Relaxed crystal structures

Sr2CrMoO6 (Fm-3m), relaxed in PBE:
{"group": "Fm-3m", "cell": {"a": 7.858}, "sites": [["Sr", "8c", 0.25, 0.25, 0.25], ["Cr", "4a", 0, 0, 0], ["Mo", "4b", 0.5, 0.5, 0.5], ["O", "24e", 0.2502, 0, 0]]}

K2CrOsO6 (Fm-3m), relaxed in r2SCAN:
{"group": "Fm-3m", "cell": {"a": 7.708}, "sites": [["K", "8c", 0.25, 0.25, 0.25], ["Cr", "4a", 0, 0, 0], ["Os", "4b", 0.5, 0.5, 0.5], ["O", "24e", 0.2552, 0, 0]]}

Sr3Cr2Re2O12 (P-4m2), relaxed in r2SCAN:
{"group": "P-4m2", "cell": {"a": 5.451, "c": 7.73}, "sites": [["Sr", "1b", 0.5, 0.5, 0], ["Sr", "1c", 0.5, 0.5, 0.5], ["Sr", "1d", 0, 0, 0.5], ["Cr", "2g", 0, 0.5, 0.247], ["Re", "2g", 0, 0.5, 0.7579], ["O", "2g", 0, 0.5, 0.5029], ["O", "2g", 0, 0.5, 0.9966], ["O", "8l", 0.2576, 0.251, 0.2537]]}

LaCrReO6 (F-43m), relaxed in r2SCAN:
{"group": "F-43m", "cell": {"a": 7.643}, "sites": [["La", "4c", 0.25, 0.25, 0.25], ["Cr", "4a", 0, 0, 0], ["Re", "4b", 0.5, 0.5, 0.5], ["O", "24f", 0.2525, 0, 0]]}

Sr3Cr2Re2O12 (R3m), relaxed in r2SCAN:
{"group": "R3m", "cell": {"a": 5.455, "c": 26.738}, "sites": [["Cr", "3a", 0, 0, 0], ["Cr", "3a", 0, 0, 0.5025], ["Re", "3a", 0, 0, 0.2495], ["Re", "3a", 0, 0, 0.7535], ["Sr", "3a", 0, 0, 0.1287], ["Sr", "3a", 0, 0, 0.3752], ["Sr", "3a", 0, 0, 0.6238], ["O", "9b", 0.4986, 0.5014, 0.1253], ["O", "9b", 0.4986, 0.5014, 0.3769], ["O", "9b", 0.5062, 0.4938, 0.6272], ["O", "9b", 0.4969, 0.5031, 0.8774]]}

Na2CrOsO6 (Fm-3m), relaxed in r2SCAN:
{"group": "Fm-3m", "cell": {"a": 7.558}, "sites": [["Na", "8c", 0.25, 0.25, 0.25], ["Cr", "4a", 0, 0, 0], ["Os", "4b", 0.5, 0.5, 0.5], ["O", "24e", 0.2527, 0, 0]]}

Cr2TiO6 (P42/mnm), relaxed in r2SCAN:
{"group": "P4_2/mnm", "cell": {"a": 4.48, "c": 8.746}, "sites": [["Ti", "2a", 0, 0, 0], ["Cr", "4e", 0, 0, 0.3328], ["O", "4f", 0.3078, 0.3078, 0], ["O", "8j", 0.2991, 0.2991, 0.3315]]}

AcCrReO6 (F-43m), relaxed in r2SCAN:
{"group": "F-43m", "cell": {"a": 7.716}, "sites": [["Ac", "4c", 0.25, 0.25, 0.25], ["Cr", "4a", 0, 0, 0], ["Re", "4b", 0.5, 0.5, 0.5], ["O", "24f", 0.2534, 0, 0]]}
